Relaxed surfaces of PdHgZn17Te18 (Pmn21)

Miller indices refer to the conventional cell with roughly a = 13.1 Å, b = 26.1 Å, c = 6.2 Å. A slab's termination, or an adsorbate's site, needn't be the most stable one. Unless it was free, the lattice is the bulk crystal's, which may come from another functional.

A (010) slab (2 Hg, 2 Pd, 36 Te and 34 Zn atoms), relaxed in r2SCAN:
74
Lattice="6.1554 0 0 0 13.056 0 0 0 38.222" pbc="T T F"
Te 2.906 0 6.956
Te 2.909 4.23 6.965
Te 2.909 8.826 6.965
Zn 4.238 2.2 7.72
Hg 4.254 6.528 7.698
Zn 4.238 10.856 7.72
Pd 5.323 0 8.189
Zn 1.617 0 9.26
Zn 1.696 4.347 9.287
Zn 1.696 8.709 9.287
Te 0.071 2.242 9.525
Te 0.185 6.528 9.507
Te 0.071 10.814 9.525
Te 3.098 0 11.512
Te 3.146 4.36 11.542
Te 3.146 8.696 11.542
Zn 4.639 2.163 11.644
Zn 4.697 6.528 11.614
Zn 4.639 10.893 11.644
Zn 1.59 0 13.694
Zn 1.59 4.354 13.699
Zn 1.59 8.702 13.699
Te 0.061 2.176 13.759
Te 0.065 6.528 13.762
Te 0.061 10.88 13.759
Te 3.135 0 15.863
Zn 4.664 2.175 15.905
Te 3.133 4.35 15.867
Zn 4.656 6.528 15.904
Te 3.133 8.706 15.867
Zn 4.664 10.881 15.905
Zn 1.589 0 18.018
Te 0.059 2.175 18.049
Zn 1.586 4.352 18.02
Te 0.057 6.528 18.047
Zn 1.586 8.704 18.02
Te 0.059 10.881 18.049
Te 3.135 0 20.175
Zn 4.663 2.176 20.202
Te 3.137 4.353 20.173
Zn 4.666 6.528 20.204
Te 3.137 8.703 20.173
Zn 4.663 10.88 20.202
Zn 1.578 0 22.318
Zn 1.586 4.353 22.317
Zn 1.586 8.703 22.317
Te 0.056 2.178 22.355
Te 0.057 6.528 22.359
Te 0.056 10.878 22.355
Te 3.143 0 24.46
Zn 4.668 2.174 24.523
Te 3.139 4.352 24.463
Zn 4.667 6.528 24.528
Te 3.139 8.704 24.463
Zn 4.668 10.882 24.523
Zn 1.619 0 26.608
Zn 1.561 4.365 26.578
Zn 1.561 8.691 26.578
Te 0.068 2.168 26.68
Te 0.02 6.528 26.71
Te 0.068 10.888 26.68
Te 3.263 0 28.715
Te 3.148 4.286 28.696
Te 3.148 8.77 28.696
Zn 4.773 2.181 28.935
Zn 4.773 10.875 28.935
Zn 4.695 6.528 28.962
Pd 2.245 6.528 30.033
Hg 1.177 0 30.524
Zn 1.161 4.328 30.502
Zn 1.161 8.728 30.502
Te 5.987 2.298 31.257
Te 5.983 6.528 31.266
Te 5.987 10.758 31.257
